Relaxed structures from a DFT study of Mo in place of Nb at the 180° domain wall on (11-20) in R3c LiNbO3

They can include metastable forms and reference structures, such as a clean host or a free molecule. Learned potentials proposed many of the starting structures, and made any amorphous part.

The defect with the wall at one place (Li44MoNb43O132, charge +1), relaxed in r2SCAN+rVV10:
220
Lattice="9.2254 2.9541 0 -9.2254 5.9081 0 4.6119 1.4767 28.1051" pbc="T T T"
O -1.557 2.258 0.288
O 3.056 4.9 0.337
O -6.172 5.217 0.289
O -1.557 7.852 0.336
O 3.152 2.049 0.625
O -1.46 5 0.625
Nb 4.099 3.545 1.244
Nb -0.514 6.497 1.245
Nb -2.809 3.526 1.309
Li 0.194 3.574 1.324
Li 7.059 3.581 1.295
Nb -7.418 6.474 1.303
Li -4.424 6.529 1.321
Li 2.45 6.537 1.295
O 5.478 4.987 1.954
O 0.864 7.939 1.952
O 5.453 2.275 2.209
O 0.841 5.229 2.211
O 0.877 1.93 2.261
O -3.736 4.887 2.261
O -1.421 3.399 2.822
O -6.034 6.354 2.824
O 3.19 3.764 2.928
O -1.424 6.717 2.927
O 7.783 3.511 3.167
O 3.172 6.466 3.169
Nb -0.525 2.043 3.827
Nb 6.383 2.046 3.832
Li 2.499 2.087 3.82
Nb -5.141 5 3.832
Li -2.115 5.042 3.819
Nb 1.774 4.998 3.833
Li 4.766 4.983 3.835
Li 0.154 7.939 3.831
O 0.887 3.489 4.499
O -3.727 6.443 4.501
O 0.875 0.771 4.737
O -3.738 3.726 4.735
O 5.509 3.39 4.843
O 0.896 6.347 4.84
O 3.2 4.882 5.408
O -1.414 7.841 5.405
O -1.415 2.268 5.475
O -6.03 5.219 5.479
O 3.189 2.018 5.732
O -1.428 4.976 5.725
Nb 1.766 0.581 6.387
Nb -2.844 3.537 6.383
Li 0.161 3.533 6.38
Nb 4.076 3.539 6.385
Li 7.079 3.547 6.382
Li -4.447 6.494 6.39
Nb -0.538 6.497 6.375
Li 2.47 6.5 6.374
O 5.51 4.971 7.054
O 0.894 7.924 7.057
O 5.499 2.253 7.314
O 0.878 5.195 7.29
O 0.888 1.919 7.384
O -3.724 4.87 7.388
O -1.417 3.397 7.961
O 3.207 3.737 8.049
O -6.03 6.349 7.962
O -1.416 6.686 8.039
O 7.811 3.499 8.29
O 3.196 6.447 8.287
Nb -0.531 2.063 8.938
Nb -5.147 5.013 8.939
Li -2.13 5.017 8.942
Nb 1.757 5.015 8.927
Li 4.787 5.008 8.934
Nb -2.831 7.952 8.947
Li 2.484 2.069 8.95
Li 0.171 7.965 8.958
O 0.894 3.491 9.614
O -3.721 6.441 9.619
O 10.129 3.743 9.87
O 0.899 6.35 9.933
O 5.498 6.679 9.872
O 5.522 3.387 9.972
O 3.198 4.878 10.517
O -1.399 7.828 10.502
O 7.804 5.205 10.608
O 3.192 8.156 10.606
O -1.427 4.966 10.838
O 3.226 2.015 10.857
Li 7.091 3.5 11.5
Li 0.189 3.554 11.5
Nb 4.083 3.562 11.476
Li -4.408 6.506 11.518
Nb -0.548 6.483 11.515
Li 2.419 6.473 11.466
Nb 6.41 6.462 11.497
Nb 1.8 9.417 11.502
O 5.492 4.974 12.185
O 0.876 7.936 12.17
O 0.877 5.22 12.408
O 0.891 1.916 12.516
O 5.553 2.258 12.496
O -3.708 4.881 12.522
O -1.418 3.409 13.071
O 3.168 3.746 13.132
O -6.012 6.373 13.073
O -1.477 6.726 13.12
O 3.151 6.458 13.335
O 7.745 3.5 13.392
Li 2.53 2.086 13.992
Nb 8.729 4.978 14.004
Li -2.086 5.057 13.98
Nb 4.102 7.899 13.98
Li 0.1 7.993 14.032
Nb 1.779 4.987 14.073
Li 4.744 5.034 14.061
Mo 6.363 2.106 14.15
O 0.836 3.52 14.725
O -3.743 6.551 14.703
O 5.4 3.381 14.98
O 9.954 3.734 15.036
O 0.754 6.363 14.985
O 5.344 6.715 15.027
O -1.547 7.832 15.536
O 3.121 4.856 15.594
O 3.085 8.14 15.645
O 7.681 5.186 15.658
O 2.981 2.117 15.94
O -1.659 5.098 15.935
Li 8.307 3.554 16.618
Nb -0.28 6.518 16.631
Li 3.694 6.52 16.609
Nb 6.647 6.527 16.567
Nb 2.033 9.474 16.552
Li 1.252 3.524 16.667
Li -3.289 6.497 16.693
Nb 4.212 3.625 16.75
O 5.272 5.09 17.263
O 0.631 8.04 17.255
O 9.893 4.838 17.538
O 5.274 7.794 17.533
O 5.243 2.239 17.561
O 0.632 5.176 17.565
O -1.689 6.701 18.111
O 2.913 3.724 18.169
O 7.553 6.337 18.243
O 2.919 9.261 18.247
O 7.555 3.631 18.481
O 2.941 6.561 18.477
Nb 6.637 2.147 19.147
Li 3.605 2.061 19.183
Li -1.04 5.058 19.157
Li 5.971 5.099 19.171
Nb 8.964 5.078 19.162
Nb 1.979 5.152 19.232
Nb 4.344 8.028 19.158
Li 1.331 8.078 19.154
O 0.629 3.635 19.826
O -3.993 6.589 19.808
O 5.229 3.397 20.048
O 0.61 6.354 20.045
O 9.832 3.735 20.167
O 5.218 6.685 20.164
O 7.529 5.203 20.721
O 2.915 8.153 20.727
O 2.936 4.883 20.798
O -1.682 7.824 20.772
O -1.694 5.105 21.041
O 2.921 2.153 21.051
Li 1.346 3.561 21.738
Nb 4.356 3.576 21.728
Li 8.267 3.594 21.701
Li -3.278 6.529 21.714
Nb 6.655 6.541 21.718
Li 3.676 6.554 21.722
Nb 2.043 9.494 21.721
Nb -0.299 6.543 21.766
O 5.24 5.096 22.381
O 0.621 8.051 22.378
O 9.846 4.857 22.633
O 5.232 7.814 22.631
O 5.235 2.234 22.686
O 0.618 5.196 22.683
O 2.921 3.733 23.253
O -1.692 6.687 23.251
O 7.551 6.352 23.368
O 2.937 9.306 23.371
O 7.545 3.629 23.596
O 2.931 6.587 23.599
Li 3.649 2.137 24.27
Nb 6.644 2.145 24.291
Li 5.93 5.046 24.29
Li -0.958 5.085 24.281
Nb 2.048 5.081 24.276
Nb 8.954 5.078 24.279
Li 1.327 7.993 24.294
Nb 4.343 8.033 24.28
O 0.648 3.614 24.931
O -3.96 6.564 24.935
O 5.246 3.353 25.168
O 0.63 6.308 25.171
O 9.851 3.723 25.281
O 5.239 6.677 25.281
O 7.551 5.188 25.838
O 2.938 8.142 25.839
O 2.986 4.846 25.888
O -1.627 7.801 25.887
O 12.183 5.089 26.145
O 7.57 8.044 26.149
Li 1.365 3.532 26.807
Li 8.25 3.55 26.782
Nb 11.24 3.601 26.804
Li -3.24 6.483 26.811
Li 3.635 6.504 26.78
Nb 6.626 6.555 26.804
Nb 4.327 3.57 26.877
Nb -0.275 6.522 26.865
O 5.283 5.066 27.475
O 0.67 8.023 27.476
O 5.385 2.219 27.761
O 9.997 4.856 27.811
O 0.773 5.172 27.763
O 5.383 7.807 27.81

The defect with the wall at one place (Li44MoNb43O132, charge +1), relaxed in r2SCAN+rVV10:
220
Lattice="9.2254 2.9541 0 -9.2254 5.9081 0 4.6119 1.4767 28.1051" pbc="T T T"
O -1.555 2.254 0.289
O 3.063 4.895 0.335
O -6.169 5.214 0.291
O -1.55 7.848 0.334
O 3.158 2.047 0.625
O -1.454 4.997 0.624
Nb -2.807 3.525 1.31
Nb 4.103 3.54 1.251
Li 0.197 3.572 1.328
Li 7.065 3.578 1.299
Nb -7.415 6.472 1.304
Li -4.422 6.526 1.323
Nb -0.51 6.493 1.252
Li 2.457 6.533 1.299
O 5.482 4.984 1.953
O 0.866 7.936 1.953
O 5.459 2.274 2.208
O 0.848 5.228 2.209
O 0.883 1.929 2.26
O -3.73 4.886 2.259
O -1.416 3.396 2.819
O -6.029 6.35 2.823
O 3.193 3.76 2.928
O -1.422 6.712 2.927
O 7.788 3.506 3.167
O 3.177 6.461 3.169
Nb -0.521 2.039 3.828
Nb 6.386 2.046 3.836
Li 2.499 2.082 3.821
Nb -5.137 4.997 3.834
Li -2.113 5.036 3.822
Nb 1.775 5 3.837
Li 4.771 4.986 3.837
Li 0.16 7.941 3.833
O 0.889 3.489 4.499
O -3.725 6.443 4.501
O 0.882 0.77 4.733
O -3.731 3.725 4.731
O 5.508 3.389 4.843
O 0.896 6.346 4.84
O 3.199 4.882 5.41
O -1.415 7.841 5.407
O -1.411 2.264 5.472
O -6.027 5.214 5.476
O 3.194 2.018 5.73
O -1.424 4.976 5.724
Nb 1.77 0.582 6.389
Nb -2.84 3.537 6.385
Li 0.158 3.531 6.382
Nb 4.077 3.539 6.388
Li 7.083 3.548 6.388
Li -4.448 6.492 6.393
Nb -0.538 6.498 6.38
Li 2.473 6.501 6.378
O 5.513 4.967 7.052
O 0.897 7.921 7.054
O 5.497 2.252 7.317
O 0.877 5.194 7.293
O 0.893 1.919 7.376
O -3.719 4.87 7.38
O -1.411 3.394 7.952
O -6.025 6.346 7.953
O -1.411 6.686 8.046
O 3.209 3.737 8.055
O 7.812 3.489 8.294
O 3.194 6.439 8.288
Nb -0.53 2.059 8.942
Nb -5.148 5.009 8.941
Li -2.129 5.011 8.943
Nb 1.757 5.013 8.927
Li 4.8 5.009 8.93
Nb -2.834 7.953 8.949
Li 2.49 2.061 8.951
Li 0.182 7.968 8.952
O 0.898 3.489 9.611
O -3.715 6.435 9.614
O 10.135 3.735 9.856
O 0.892 6.345 9.943
O 5.506 6.671 9.858
O 5.519 3.38 9.98
O 3.187 4.886 10.533
O -1.408 7.826 10.528
O 7.812 5.205 10.594
O 3.202 8.155 10.594
O -1.415 4.969 10.846
O 3.234 2.018 10.856
Li 0.167 3.534 11.508
Li 7.115 3.541 11.499
Nb 11.01 3.536 11.509
Nb 4.075 3.575 11.479
Li -4.456 6.466 11.506
Nb -0.536 6.488 11.512
Li 2.434 6.503 11.483
Nb 6.394 6.483 11.502
O 5.513 4.955 12.181
O 0.896 7.925 12.17
O 0.886 5.204 12.426
O 0.903 1.923 12.49
O 5.563 2.223 12.501
O -3.699 4.882 12.5
O -1.396 3.381 13.048
O -5.981 6.354 13.048
O 3.21 3.722 13.162
O -1.444 6.699 13.158
O 7.787 3.47 13.4
O 3.176 6.443 13.355
Li 2.5 2.023 14.045
Li -2.123 4.972 14.024
Nb 4.07 7.908 14.028
Mo 6.395 2.054 14.096
Nb 1.78 4.967 14.066
Li 4.785 5.026 14.074
Nb 8.694 4.983 14.052
Li 0.176 7.976 14.068
O 0.859 3.498 14.738
O -3.708 6.536 14.724
O 10.11 3.754 14.948
O 5.491 6.742 14.945
O 5.54 3.354 14.999
O 0.898 6.344 15.058
O 3.215 4.886 15.599
O -1.443 7.831 15.565
O 7.747 5.221 15.665
O 3.166 8.196 15.663
O 3.179 2.044 15.921
O -1.462 4.994 15.911
Li 2.517 6.53 16.546
Li 0.129 3.573 16.595
Li 7.102 3.564 16.569
Nb 11.02 3.554 16.629
Nb -0.484 6.453 16.59
Nb 6.406 6.512 16.641
Li -4.506 6.558 16.62
Nb 4.044 3.538 16.691
O 5.447 4.995 17.219
O 0.83 7.97 17.239
O 9.964 4.899 17.544
O 5.344 7.848 17.542
O 5.348 2.293 17.559
O 0.711 5.223 17.573
O 3.007 3.701 18.239
O 7.675 6.346 18.163
O -1.562 6.681 18.194
O 3.071 9.297 18.171
O 7.57 3.612 18.506
O 2.954 6.555 18.497
Nb -2.597 8.026 19.143
Li 3.641 2.058 19.217
Li -0.994 5.032 19.183
Li 5.929 5.032 19.211
Nb 1.961 5.131 19.205
Nb 8.928 5.08 19.188
Li 1.288 8.014 19.206
Nb 4.304 8.034 19.192
O 0.632 3.621 19.841
O -3.97 6.572 19.826
O 5.253 3.372 20.081
O 9.847 3.722 20.148
O 0.635 6.339 20.082
O 5.232 6.67 20.144
O 7.533 5.212 20.7
O 2.92 8.164 20.704
O 2.934 4.86 20.802
O -1.678 7.815 20.795
O -1.683 5.098 21.043
O 2.93 2.144 21.055
Li 1.349 3.589 21.741
Nb 4.347 3.591 21.736
Li 8.241 3.586 21.702
Nb 11.253 3.608 21.73
Li 3.646 6.537 21.717
Li -3.273 6.554 21.73
Nb 6.641 6.562 21.721
Nb -0.303 6.555 21.776
O 5.243 5.101 22.386
O 0.629 8.054 22.388
O 9.848 4.855 22.624
O 5.234 7.812 22.622
O 5.223 2.239 22.706
O 0.609 5.199 22.703
O 2.914 3.726 23.264
O -1.7 6.678 23.263
O 7.553 6.345 23.357
O 2.941 9.299 23.362
O 7.549 3.626 23.594
O 2.935 6.582 23.597
Li 3.66 2.137 24.267
Nb 6.641 2.146 24.291
Li 5.934 5.044 24.292
Li -0.952 5.083 24.277
Nb 2.045 5.082 24.277
Nb 8.951 5.075 24.287
Li 1.333 7.99 24.3
Nb 4.342 8.028 24.286
O 0.646 3.608 24.935
O -3.963 6.558 24.938
O 5.251 3.354 25.174
O 0.634 6.31 25.176
O 9.855 3.722 25.276
O 5.243 6.674 25.276
O 7.554 5.186 25.832
O 2.941 8.14 25.832
O 2.985 4.844 25.892
O -1.629 7.798 25.89
O 12.188 5.085 26.142
O 7.574 8.04 26.148
Li 1.366 3.533 26.809
Li 8.25 3.548 26.783
Nb 11.243 3.604 26.808
Li -3.238 6.485 26.812
Li 3.631 6.503 26.781
Nb 6.628 6.557 26.81
Nb 4.327 3.571 26.879
Nb -0.275 6.524 26.867
O 5.288 5.065 27.475
O 0.674 8.022 27.475
O 5.387 2.217 27.763
O 10.002 4.851 27.808
O 0.775 5.172 27.765
O 5.388 7.803 27.807
